Relaxed structures: ZrCuGe

The amount of Ga in ZrCuGe was varied, by putting it in place of one Ge atom in cells of 30 and 12 atoms. In each cell the atoms and the lattice relaxed.

ZrCuGe (I4/mmm), relaxed in r2SCAN+SOC:
{"group": "I4/mmm", "cell": {"a": 3.804, "c": 13.545}, "sites": [["Cu", "4c", 0, 0.5, 0], ["Ge", "4e", 0, 0, 0.3739], ["Zr", "4e", 0, 0, 0.1679]]}

Ga substituting for Ge in ZrCuGe (I4/mmm), 10% Ga, relaxed in r2SCAN:
{"group": "I4", "cell": {"a": 8.51, "c": 13.545}, "sites": [["Cu", "4b", 0, 0.5, 0.2003], ["Cu", "8c", 0.0989, 0.1989, 0.2], ["Cu", "8c", 0.1009, 0.2009, 0.6999], ["Ga", "2a", 0, 0, 0.5779], ["Ge", "2a", 0, 0, 0.8241], ["Ge", "8c", 0.1001, 0.7, 0.3256], ["Ge", "8c", 0.1011, 0.6998, 0.0738], ["Zr", "2a", 0, 0, 0.0315], ["Zr", "2a", 0, 0, 0.3691], ["Zr", "8c", 0.1001, 0.7002, 0.868], ["Zr", "8c", 0.1006, 0.698, 0.5319]]}

Ga substituting for Ge in ZrCuGe (I4/mmm), 10% Ga, relaxed in PBEsol:
{"group": "I4", "cell": {"a": 8.449, "c": 13.429}, "sites": [["Cu", "4b", 0, 0.5, 0.2002], ["Cu", "8c", 0.099, 0.1991, 0.2], ["Cu", "8c", 0.1008, 0.2008, 0.7], ["Ga", "2a", 0, 0, 0.5774], ["Ge", "2a", 0, 0, 0.8242], ["Ge", "8c", 0.1001, 0.7, 0.3255], ["Ge", "8c", 0.1011, 0.6998, 0.0739], ["Zr", "2a", 0, 0, 0.0312], ["Zr", "2a", 0, 0, 0.3692], ["Zr", "8c", 0.1001, 0.7001, 0.8684], ["Zr", "8c", 0.1005, 0.6979, 0.5316]]}

Ga substituting for Ge in ZrCuGe (I4/mmm), 10% Ga, relaxed in r2SCAN+SOC:
{"group": "I4", "cell": {"a": 8.51, "c": 13.544}, "sites": [["Cu", "4b", 0, 0.5, 0.2003], ["Cu", "8c", 0.0989, 0.1988, 0.2001], ["Cu", "8c", 0.1009, 0.2009, 0.6999], ["Ga", "2a", 0, 0, 0.5778], ["Ge", "2a", 0, 0, 0.8241], ["Ge", "8c", 0.1001, 0.7, 0.3256], ["Ge", "8c", 0.101, 0.6998, 0.0738], ["Zr", "2a", 0, 0, 0.0315], ["Zr", "2a", 0, 0, 0.3691], ["Zr", "8c", 0.1001, 0.7002, 0.868], ["Zr", "8c", 0.1005, 0.698, 0.532]]}

Ga substituting for Ge in ZrCuGe (I4/mmm), 10% Ga, relaxed in HISS:
{"group": "I4", "cell": {"a": 8.48, "c": 13.615}, "sites": [["Cu", "4b", 0, 0.5, 0.2003], ["Cu", "8c", 0.0987, 0.1987, 0.2001], ["Cu", "8c", 0.1013, 0.2012, 0.7002], ["Ga", "2a", 0, 0, 0.5777], ["Ge", "2a", 0, 0, 0.8249], ["Ge", "8c", 0.1001, 0.6998, 0.3263], ["Ge", "8c", 0.1014, 0.6997, 0.0728], ["Zr", "2a", 0, 0, 0.0302], ["Zr", "2a", 0, 0, 0.3706], ["Zr", "8c", 0.1002, 0.7003, 0.8691], ["Zr", "8c", 0.1008, 0.6972, 0.5306]]}

Ga substituting for Ge in ZrCuGe (I4/mmm), 10% Ga, relaxed in HSE06:
{"group": "I4", "cell": {"a": 8.505, "c": 13.633}, "sites": [["Cu", "4b", 0, 0.5, 0.2003], ["Cu", "8c", 0.0987, 0.1988, 0.2001], ["Cu", "8c", 0.1012, 0.2011, 0.7001], ["Ga", "2a", 0, 0, 0.577], ["Ge", "2a", 0, 0, 0.8254], ["Ge", "8c", 0.1001, 0.6999, 0.3266], ["Ge", "8c", 0.1014, 0.6998, 0.0726], ["Zr", "2a", 0, 0, 0.0306], ["Zr", "2a", 0, 0, 0.3703], ["Zr", "8c", 0.1001, 0.7003, 0.8689], ["Zr", "8c", 0.1008, 0.6972, 0.5308]]}

Ga substituting for Ge in ZrCuGe (I4/mmm), 25% Ga, relaxed in r2SCAN:
12
Lattice="-3.8097 3.8097 0 -3.809 -3.809 0 -1.9045 -1.9045 6.7687" pbc="T T T"
Cu -3.802 -1.903 0
Cu -5.713 0.007 0
Cu -1.906 -0.007 0
Cu -3.816 1.904 0
Ge -5.714 -1.904 1.668
Ge -1.905 -1.905 1.684
Zr -3.809 -3.809 2.278
Zr -3.809 0 2.296
Zr -5.714 -1.904 4.474
Zr -1.905 -1.905 4.488
Ge -3.809 -3.809 5.058
Ga -3.809 0 5.127

Ga substituting for Ge in ZrCuGe (I4/mmm), 25% Ga, relaxed in PBEsol:
12
Lattice="-3.7827 3.7827 0 -3.7821 -3.7821 0 -1.891 -1.891 6.7115" pbc="T T T"
Cu -3.775 -1.89 0.001
Cu -5.672 0.007 0.001
Cu -1.893 -0.007 0.001
Cu -3.789 1.89 0.001
Ge -5.673 -1.891 1.657
Ge -1.891 -1.891 1.671
Zr -3.782 -3.782 2.263
Zr -3.782 0 2.277
Zr -5.673 -1.891 4.433
Zr -1.891 -1.891 4.447
Ge -3.782 -3.782 5.016
Ga -3.782 0 5.079

Ga substituting for Ge in ZrCuGe (I4/mmm), 25% Ga, relaxed in r2SCAN+SOC:
12
Lattice="-3.8096 3.8096 0 -3.8088 -3.8088 0 -1.9044 -1.9044 6.7682" pbc="T T T"
Cu -3.802 -1.903 0
Cu -5.713 0.008 0
Cu -1.906 -0.007 0
Cu -3.816 1.904 0
Ge -5.714 -1.904 1.668
Ge -1.904 -1.904 1.684
Zr -3.809 -3.809 2.278
Zr -3.809 0 2.296
Zr -5.714 -1.904 4.474
Zr -1.904 -1.904 4.488
Ge -3.809 -3.809 5.058
Ga -3.809 0 5.127

Ga substituting for Ge in ZrCuGe (I4/mmm), 25% Ga, relaxed in HISS:
12
Lattice="-3.7966 3.7966 0 -3.7956 -3.7956 0 -1.8978 -1.8978 6.8115" pbc="T T T"
Cu -3.786 -1.897 0.004
Cu -5.694 0.01 0.004
Cu -1.899 -0.009 0.004
Cu -3.806 1.898 0.004
Ge -5.694 -1.897 1.687
Ge -1.898 -1.898 1.705
Zr -3.796 -3.796 2.308
Zr -3.796 0.001 2.331
Zr -5.694 -1.897 4.479
Zr -1.898 -1.898 4.495
Ge -3.796 -3.796 5.078
Ga -3.796 0.001 5.148

Ga substituting for Ge in ZrCuGe (I4/mmm), 25% Ga, relaxed in HSE06:
12
Lattice="-3.8081 3.8081 0 -3.8073 -3.8073 0 -1.9037 -1.9037 6.8195" pbc="T T T"
Cu -3.799 -1.903 0.003
Cu -5.711 0.009 0.003
Cu -1.905 -0.008 0.003
Cu -3.816 1.903 0.003
Ge -5.711 -1.903 1.697
Ge -1.904 -1.904 1.713
Zr -3.807 -3.807 2.307
Zr -3.808 0 2.329
Zr -5.711 -1.903 4.489
Zr -1.904 -1.904 4.505
Ge -3.807 -3.807 5.078
Ga -3.808 0 5.148
